Relaxed surfaces of Cs3LiMgGaAs3 (Aem2)

Miller indices refer to the conventional cell with roughly a = 8.0 Å, b = 6.4 Å, c = 19.3 Å. A slab's termination, or an adsorbate's site, needn't be the most stable one. Unless it was free, the lattice is the bulk crystal's, which may come from another functional.

A (100) slab (12 As, 12 Cs, 4 Ga, 4 Li and 4 Mg atoms), relaxed in r2SCAN+rVV10:
36
Lattice="6.3497 0 0 -3.1748 9.5587 0 0 0 30.5954" pbc="T T F"
Cs 1.587 1.591 7.829
Cs -1.587 4.899 7.961
Cs 1.587 7.878 8.049
As 1.587 4.699 9.506
As 4.762 1.469 9.619
As -1.587 8.159 9.682
Mg -0.001 3.25 11.007
Mg 3.176 3.25 11.007
Li 0.001 6.315 11.011
Li 3.174 6.315 11.011
Ga 0.001 9.557 11.009
Ga 3.174 9.557 11.009
As 1.587 8.152 12.343
As 1.587 1.472 12.404
As 4.762 4.702 12.512
Cs 1.587 4.875 14.038
Cs -1.587 7.897 13.952
Cs 4.762 1.583 14.129
Cs 1.587 1.583 16.467
Cs -1.587 4.875 16.557
Cs 1.587 7.897 16.643
As 1.587 4.702 18.083
As 4.762 1.472 18.192
As -1.587 8.152 18.252
Mg 0.001 3.25 19.589
Mg 3.174 3.25 19.589
Li -0.001 6.315 19.584
Li 3.175 6.315 19.584
Ga -3.174 9.557 19.587
Ga -0.001 9.557 19.587
As 1.587 8.159 20.913
As 1.587 1.469 20.976
As 4.762 4.699 21.09
Cs -1.587 7.878 22.547
Cs 1.587 4.899 22.634
Cs 4.762 1.591 22.767

A (100) slab (18 As, 18 Cs, 6 Ga, 6 Li and 6 Mg atoms), relaxed in r2SCAN+rVV10 with the first 18 atoms held:
54
Lattice="6.3497 0 0 -3.1748 9.5587 0 0 0 38.8044" pbc="T T F"
Cs 1.587 1.594 16.399
Cs -1.587 4.872 16.496
Cs 1.587 7.895 16.552
As 1.587 4.717 17.94
As 4.762 1.467 18.041
As -1.587 8.146 18.087
Mg 0 3.26 19.402
Mg 3.175 3.26 19.402
Li 0 6.31 19.402
Li 3.175 6.31 19.402
Ga 0 9.549 19.402
Ga 3.175 9.549 19.402
As 1.587 8.146 20.717
As 1.587 1.467 20.763
As 4.762 4.717 20.864
Cs 1.587 4.872 22.308
Cs -1.587 7.895 22.252
Cs 4.762 1.594 22.405
Cs 1.587 1.591 7.74
Cs -1.587 4.899 7.875
Cs 1.587 7.878 7.962
As 1.587 4.699 9.417
As 4.762 1.469 9.532
As -1.587 8.16 9.593
Mg -0.001 3.25 10.918
Mg 3.176 3.25 10.918
Li -0.001 6.316 10.923
Li 3.176 6.316 10.923
Ga 0 9.557 10.921
Ga 3.174 9.557 10.921
As 1.587 1.473 12.316
As 1.587 8.152 12.256
As 4.762 4.704 12.424
Cs 1.587 4.875 13.941
Cs -1.587 7.897 13.863
Cs 4.762 1.583 14.034
Cs 1.587 1.583 24.771
Cs -1.587 4.875 24.863
Cs 1.587 7.897 24.942
As 1.587 4.704 26.38
As 4.762 1.473 26.489
As -1.587 8.152 26.549
Mg 0.001 3.25 27.887
Mg 3.174 3.25 27.887
Li 0.001 6.316 27.882
Li 3.174 6.316 27.882
Ga -3.174 9.557 27.884
Ga 0 9.557 27.884
As 1.587 8.16 29.211
As 1.587 1.469 29.272
As 4.762 4.699 29.387
Cs -1.587 7.878 30.842
Cs 1.587 4.899 30.93
Cs 4.762 1.591 31.065
